Relaxed structures: Fm-3m Ag(111) on P-3m1 CaI2(0001)

7 cells of Ag(111) on 3 of CaI2(0001), with [2-31] along [1-100]; the film is strained by +1.4% and +1.4% in the plane and −0.9% along its normal. The learned potential PET-MAD placed the film on the substrate, for up to three pairs of terminations. DFT then relaxed up to 6 Å on each side of the interface, with the rest of the substrate held and the rest of the film rigid, and the same atoms of each slab alone.

The interface (Ag35Ca9I18), relaxed in r2SCAN+rVV10:
62
Lattice="0 7.7468 0 -6.7089 -3.8734 0 0 0 43.2" pbc="T T F"
I -2.238 1.289 6.622
I -4.475 5.162 6.622
I -0.002 5.162 6.622
Ca -4.476 -0.005 8.388
Ca -2.24 3.868 8.388
Ca -0.004 7.742 8.388
I -2.237 -1.291 10.165
I -4.473 2.583 10.165
I -0.001 2.583 10.165
I -4.473 -2.582 13.629
I -2.236 1.291 13.629
I 0 5.165 13.629
Ca -4.473 0 15.408
Ca 0 0 15.408
Ca -2.236 3.873 15.408
I -2.236 -1.291 17.187
I -4.473 2.582 17.187
I 0 2.582 17.187
I -2.235 1.277 20.555
I -4.474 5.147 20.553
I -0.002 5.152 20.555
Ca -4.474 -0.019 22.308
Ca -2.234 3.86 22.314
Ca -0.002 7.734 22.317
I -4.471 2.562 24.078
I -0.001 2.57 24.091
I -2.239 6.444 24.089
Ag -6.182 -3.272 27.316
Ag -5.216 -0.502 27.312
Ag -2.344 0.059 27.306
Ag -4.263 2.261 27.292
Ag -1.393 2.822 27.306
Ag -3.311 5.03 27.314
Ag -0.428 5.58 27.319
Ag -4.902 -2.16 29.619
Ag -3.942 0.608 29.613
Ag -1.067 1.157 29.617
Ag -5.855 2.817 29.619
Ag -2.986 3.371 29.614
Ag -0.112 3.923 29.62
Ag -2.026 6.14 29.623
Ag -6.493 -1.613 31.927
Ag -3.618 -1.059 31.927
Ag -5.535 1.154 31.927
Ag -2.66 1.707 31.927
Ag -4.577 3.921 31.927
Ag -1.701 4.474 31.927
Ag -0.743 7.241 31.927
Ag -6.171 -3.275 34.251
Ag -5.213 -0.509 34.251
Ag -2.338 0.045 34.251
Ag -4.255 2.258 34.251
Ag -1.379 2.811 34.251
Ag -3.296 5.025 34.251
Ag -0.421 5.578 34.251
Ag -4.896 -2.167 36.581
Ag -3.938 0.6 36.581
Ag -1.062 1.153 36.581
Ag -5.854 2.813 36.581
Ag -2.979 3.366 36.581
Ag -0.104 3.92 36.581
Ag -2.021 6.133 36.581

The strained slab of Fm-3m Ag(111) alone (Ag35), relaxed in r2SCAN+rVV10:
35
Lattice="0 7.7468 0 -6.7089 -3.8734 0 0 0 22.4" pbc="T T F"
Ag -6.18 -3.267 6.549
Ag -5.224 -0.502 6.548
Ag -4.263 2.267 6.55
Ag -2.349 0.055 6.552
Ag -1.387 2.817 6.551
Ag -3.302 5.034 6.551
Ag -0.427 5.588 6.551
Ag -4.904 -2.16 8.88
Ag -3.946 0.606 8.88
Ag -1.069 1.159 8.881
Ag -5.859 2.82 8.88
Ag -2.985 3.373 8.879
Ag -0.113 3.927 8.88
Ag -2.026 6.141 8.88
Ag -6.5 -1.607 11.197
Ag -3.625 -1.053 11.197
Ag -5.542 1.16 11.197
Ag -2.667 1.714 11.197
Ag -4.584 3.927 11.197
Ag -1.708 4.48 11.197
Ag -0.75 7.247 11.197
Ag -6.178 -3.269 13.521
Ag -5.22 -0.503 13.521
Ag -2.345 0.051 13.521
Ag -4.262 2.264 13.521
Ag -1.386 2.817 13.521
Ag -3.303 5.031 13.521
Ag -0.428 5.584 13.521
Ag -4.903 -2.161 15.851
Ag -3.945 0.605 15.851
Ag -1.069 1.159 15.851
Ag -5.862 2.819 15.851
Ag -2.986 3.372 15.851
Ag -0.111 3.925 15.851
Ag -2.028 6.139 15.851
